Relaxed structures: Fm-3m PbS(100) on Pm-3m BaSnO3(100)

1 cell of PbS(100) on 1 of BaSnO3(100), with [01-1] along [010]; the film is strained by −1.9% and −1.9% in the plane and +0.8% along its normal. The learned potential PET-MAD placed the film on the substrate, for up to three pairs of terminations. DFT then relaxed up to 6 Å on each side of the interface, with the rest of the substrate held and the rest of the film rigid, and the same atoms of each slab alone.

The interface (5 Ba, 15 O, 8 Pb, 8 S and 5 Sn atoms), relaxed in r2SCAN+rVV10:
41
Lattice="4.1233 0 0 0 4.1233 0 0 0 56" pbc="T T F"
O 2.059 2.06 7.071
Ba 0.001 4.122 7.195
O 0 2.06 9.131
Sn 2.061 2.059 9.11
O 2.062 4.122 9.131
O 2.061 2.062 11.181
Ba 4.121 4.12 11.21
O 2.062 0 13.244
O 0 2.062 13.244
Sn 2.062 2.062 13.244
Ba 0 0 15.306
O 2.062 2.062 15.306
O 2.062 0 17.367
O 0 2.062 17.367
Sn 2.062 2.062 17.367
Ba 0 0 19.429
O 2.062 2.062 19.429
O 2.062 0 21.489
O 0 2.062 21.489
Sn 2.062 2.062 21.486
O 2.062 2.062 23.544
Ba 0.001 0 23.555
O 2.062 0.001 25.596
O 0.001 2.062 25.596
Sn 2.062 2.062 25.594
Pb 0.002 0.001 27.709
S 2.063 2.062 28.141
S 0.004 0.002 30.855
Pb 2.067 2.064 31.001
Pb 0.004 0.004 33.919
S 2.065 2.065 33.919
S 0.004 0.004 36.914
Pb 2.065 2.065 36.914
Pb 0.004 0.004 39.909
S 2.065 2.065 39.909
S 0.004 0.004 42.904
Pb 2.065 2.065 42.904
Pb 0.007 0.004 46.011
S 2.071 2.064 46.072
S 0.006 0.006 48.802
Pb 2.067 2.062 48.877

The strained slab of Fm-3m PbS(100) alone (8 Pb and 8 S atoms), relaxed in r2SCAN+rVV10:
16
Lattice="4.1233 0 0 0 4.1233 0 0 0 34.56" pbc="T T F"
Pb 0.014 0.002 6.814
S 2.077 2.07 6.89
S 0.014 0.008 9.618
Pb 2.074 2.07 9.679
Pb 0.01 0.008 12.789
S 2.071 2.069 12.789
S 0.01 0.008 15.783
Pb 2.071 2.069 15.783
Pb 0.01 0.008 18.778
S 2.071 2.069 18.778
S 0.01 0.008 21.773
Pb 2.071 2.069 21.773
Pb 0.013 0.008 24.88
S 2.077 2.069 24.941
S 0.012 0.01 27.671
Pb 2.072 2.066 27.746

The interface (5 Ba, 15 O, 8 Pb, 8 S and 5 Sn atoms), relaxed in r2SCAN+rVV10:
41
Lattice="4.1233 0 0 0 4.1233 0 0 0 56" pbc="T T F"
Sn 2.06 2.06 6.892
O 4.122 2.059 6.874
O 2.064 4.122 6.874
O 2.062 2.061 8.918
Ba 4.122 4.12 8.865
O 0.001 2.061 10.975
Sn 2.062 2.06 10.98
O 2.064 4.122 10.975
Ba 0 0 13.035
O 2.062 2.062 13.035
O 2.062 0 15.097
O 0 2.062 15.097
Sn 2.062 2.062 15.097
Ba 0 0 17.158
O 2.062 2.062 17.158
O 2.062 0 19.22
O 0 2.062 19.22
Sn 2.062 2.062 19.22
Ba 0 0 21.257
O 2.062 2.062 21.279
O 2.062 0 23.318
O 0 2.062 23.318
Sn 2.062 2.061 23.353
Ba 0 0 25.245
O 2.062 2.061 25.417
Pb 2.063 2.059 28.146
S 0.003 4.119 28.341
S 2.061 2.061 31.12
Pb 4.122 0 31.213
Pb 2.064 2.058 34.194
S 0.002 4.12 34.194
S 2.064 2.058 37.189
Pb 0.002 4.12 37.189
Pb 2.064 2.058 40.184
S 0.002 4.12 40.184
S 2.064 2.058 43.179
Pb 0.002 4.12 43.179
Pb 2.067 2.058 46.286
S 0.008 4.119 46.347
S 2.066 2.06 49.077
Pb 0.003 4.116 49.152
